Relaxed structures from a DFT study of Ru on Al's site in Al (Fm-3m)

They can include metastable forms and reference structures, such as a clean host or a free molecule. Learned potentials proposed many of the starting structures, and made any amorphous part.

A periodic cell (Al215Ru), relaxed in r2SCAN:
216
Lattice="0 11.9864 11.9864 11.9864 0 11.9864 11.9864 11.9864 0" pbc="T T T"
Ru 0 0 0
Al 1.947 1.947 0
Al 3.992 3.992 0
Al 5.993 5.993 0
Al 7.994 7.994 0
Al 10.039 10.039 0
Al 1.947 0 1.947
Al 0 1.947 1.947
Al 11.986 10.039 1.947
Al 10.039 11.986 1.947
Al 5.99 3.996 2.001
Al 3.996 5.99 2.001
Al 7.991 5.996 2.001
Al 5.996 7.991 2.001
Al 3.992 0 3.992
Al 5.99 2.001 3.996
Al 0 3.992 3.992
Al 3.986 3.986 3.986
Al 7.99 3.997 3.997
Al 2.001 5.99 3.996
Al 5.993 5.993 3.999
Al 9.986 5.996 3.996
Al 3.997 7.99 3.997
Al 8.001 8.001 3.986
Al 11.986 7.994 3.992
Al 5.996 9.986 3.996
Al 10.007 10.007 3.972
Al 13.966 10.007 3.972
Al 7.994 11.986 3.992
Al 11.986 11.986 4.026
Al 10.007 13.966 3.972
Al 13.966 13.966 3.972
Al 5.993 0 5.993
Al 3.996 2.001 5.99
Al 7.991 2.001 5.996
Al 2.001 3.996 5.99
Al 5.993 3.999 5.993
Al 9.986 3.996 5.996
Al 0 5.993 5.993
Al 3.999 5.993 5.993
Al 7.987 5.993 5.993
Al 11.986 5.993 5.993
Al 2.001 7.991 5.996
Al 5.993 7.987 5.993
Al 9.986 7.991 5.99
Al 3.996 9.986 5.996
Al 7.991 9.986 5.99
Al 11.986 9.986 5.998
Al 5.993 11.986 5.993
Al 9.986 11.986 5.998
Al 13.987 11.986 5.998
Al 11.986 13.987 5.998
Al 7.994 0 7.994
Al 5.996 2.001 7.991
Al 3.997 3.997 7.99
Al 8.001 3.986 8.001
Al 11.986 3.992 7.994
Al 2.001 5.996 7.991
Al 5.993 5.993 7.987
Al 9.986 5.99 7.991
Al 0 7.994 7.994
Al 3.986 8.001 8.001
Al 7.99 7.99 7.99
Al 11.986 7.988 7.988
Al 5.99 9.986 7.991
Al 9.987 9.987 7.988
Al 13.986 9.987 7.988
Al 3.992 11.986 7.994
Al 7.988 11.986 7.988
Al 11.986 11.986 7.993
Al 15.985 11.986 7.988
Al 9.987 13.986 7.988
Al 13.986 13.986 7.988
Al 11.986 15.985 7.988
Al 10.039 0 10.039
Al 11.986 1.947 10.039
Al 5.996 3.996 9.986
Al 10.007 3.972 10.007
Al 13.966 3.972 10.007
Al 3.996 5.996 9.986
Al 7.991 5.99 9.986
Al 11.986 5.998 9.986
Al 5.99 7.991 9.986
Al 9.987 7.988 9.987
Al 13.986 7.988 9.987
Al 0 10.039 10.039
Al 3.972 10.007 10.007
Al 7.988 9.987 9.987
Al 11.986 9.987 9.987
Al 15.985 9.987 9.987
Al 20.001 10.007 10.007
Al 1.947 11.986 10.039
Al 5.998 11.986 9.986
Al 9.987 11.986 9.987
Al 13.985 11.986 9.987
Al 17.975 11.986 9.986
Al 3.972 13.966 10.007
Al 7.988 13.986 9.987
Al 11.986 13.985 9.987
Al 15.985 13.986 9.987
Al 20.001 13.966 10.007
Al 9.987 15.985 9.987
Al 13.986 15.985 9.987
Al 11.986 17.975 9.986
Al 10.007 20.001 10.007
Al 13.966 20.001 10.007
Al 10.039 1.947 11.986
Al 7.994 3.992 11.986
Al 11.986 4.026 11.986
Al 5.993 5.993 11.986
Al 9.986 5.998 11.986
Al 13.987 5.998 11.986
Al 3.992 7.994 11.986
Al 7.988 7.988 11.986
Al 11.986 7.993 11.986
Al 15.985 7.988 11.986
Al 1.947 10.039 11.986
Al 5.998 9.986 11.986
Al 9.987 9.987 11.986
Al 13.985 9.987 11.986
Al 17.975 9.986 11.986
Al 4.026 11.986 11.986
Al 7.993 11.986 11.986
Al 11.986 11.986 11.986
Al 15.98 11.986 11.986
Al 19.947 11.986 11.986
Al 5.998 13.987 11.986
Al 9.987 13.985 11.986
Al 13.985 13.985 11.986
Al 17.975 13.987 11.986
Al 7.988 15.985 11.986
Al 11.986 15.98 11.986
Al 15.985 15.985 11.986
Al 9.986 17.975 11.986
Al 13.987 17.975 11.986
Al 11.986 19.947 11.986
Al 10.007 3.972 13.966
Al 13.966 3.972 13.966
Al 11.986 5.998 13.987
Al 9.987 7.988 13.986
Al 13.986 7.988 13.986
Al 3.972 10.007 13.966
Al 7.988 9.987 13.986
Al 11.986 9.987 13.985
Al 15.985 9.987 13.986
Al 20.001 10.007 13.966
Al 5.998 11.986 13.987
Al 9.987 11.986 13.985
Al 13.985 11.986 13.985
Al 17.975 11.986 13.987
Al 3.972 13.966 13.966
Al 7.988 13.986 13.986
Al 11.986 13.985 13.985
Al 15.985 13.986 13.986
Al 20.001 13.966 13.966
Al 9.987 15.985 13.986
Al 13.986 15.985 13.986
Al 17.982 15.982 13.987
Al 11.986 17.975 13.987
Al 15.982 17.982 13.987
Al 19.977 17.977 13.987
Al 10.007 20.001 13.966
Al 13.966 20.001 13.966
Al 17.977 19.977 13.987
Al 11.986 7.988 15.985
Al 9.987 9.987 15.985
Al 13.986 9.987 15.985
Al 7.988 11.986 15.985
Al 11.986 11.986 15.98
Al 15.985 11.986 15.985
Al 9.987 13.986 15.985
Al 13.986 13.986 15.985
Al 17.982 13.987 15.982
Al 11.986 15.985 15.985
Al 15.983 15.983 15.983
Al 19.987 15.972 15.972
Al 13.987 17.982 15.982
Al 17.98 17.98 15.986
Al 21.972 17.977 15.982
Al 15.972 19.987 15.972
Al 19.976 19.976 15.983
Al 17.977 21.972 15.982
Al 11.986 9.986 17.975
Al 9.986 11.986 17.975
Al 13.987 11.986 17.975
Al 11.986 13.987 17.975
Al 15.982 13.987 17.982
Al 19.977 13.987 17.977
Al 13.987 15.982 17.982
Al 17.98 15.986 17.98
Al 21.972 15.982 17.977
Al 15.986 17.98 17.98
Al 19.974 17.98 17.98
Al 13.987 19.977 17.977
Al 17.98 19.974 17.98
Al 21.972 19.977 17.982
Al 15.982 21.972 17.977
Al 19.977 21.972 17.982
Al 11.986 11.986 19.947
Al 10.007 10.007 20.001
Al 13.966 10.007 20.001
Al 10.007 13.966 20.001
Al 13.966 13.966 20.001
Al 17.977 13.987 19.977
Al 15.972 15.972 19.987
Al 19.976 15.983 19.976
Al 13.987 17.977 19.977
Al 17.98 17.98 19.974
Al 21.972 17.982 19.977
Al 15.983 19.976 19.976
Al 19.987 19.987 19.987
Al 17.982 21.972 19.977
Al 17.977 15.982 21.972
Al 15.982 17.977 21.972
Al 19.977 17.982 21.972
Al 17.982 19.977 21.972
